La2CH2 (I-4m2)

This crystal was built from Y2CH2 (I-4m2; itself a randomly generated crystal) by replacing Y by La.

Structure relaxed by r2SCAN in the program VASP. Relaxed separately: PBEsol (VASP) and the machine-learned potential PET-OMAD-S.

Computing times, on virtual CPUs of a shared Intel Xeon server
Method | k-points | One run
r2SCAN (VASP) | 7×7×7 | 2.5 min on 1 CPU
PBEsol (VASP) | 7×7×7 | 63 s on 1 CPU
PET-OMAD-S | n/a | under 1 s on 1 CPU
One run is the wall time to compute the 5-atom cell from scratch, at fixed geometry with those k-points, plus any analysis of its bands, orbitals and charges, which differs between methods.

A machine-learned potential finds that this structure, once disturbed, distorts and gains at least 163 meV per atom. The formation energy's elemental references include diamond-cubic C.

{"space_group": "I-4m2 (No. 119)", "abc_angstrom": [4.298, 4.298, 14.256], "angles": [90, 90, 90], "sites": [["H", "2a", 0, 0, 0], ["H", "2c", 0, 0.5, 0.25], ["C", "2b", 0, 0, 0.5], ["La", "4f", 0, 0.5, 0.0827]]}

La has 2 C at 2.45 and 3 H at 2.38 to 2.45 Å.

Property | r2SCAN | PBEsol | PET-OMAD-S
Formation energy (eV/atom) | −0.261 | −0.083 | −0.050
Volume per atom (Å³) | 26.33 | 25.16 | 25.01
Highest TO phonon at Γ (cm⁻¹) | 1223 | 1229 | 1237

It has no band gap in r2SCAN. WC in the program GPAW has no result, as it didn't converge within the allowed steps.

At 0 K, r2SCAN finds it unstable, with imaginary vibration at the zone centre (down to 149i cm⁻¹).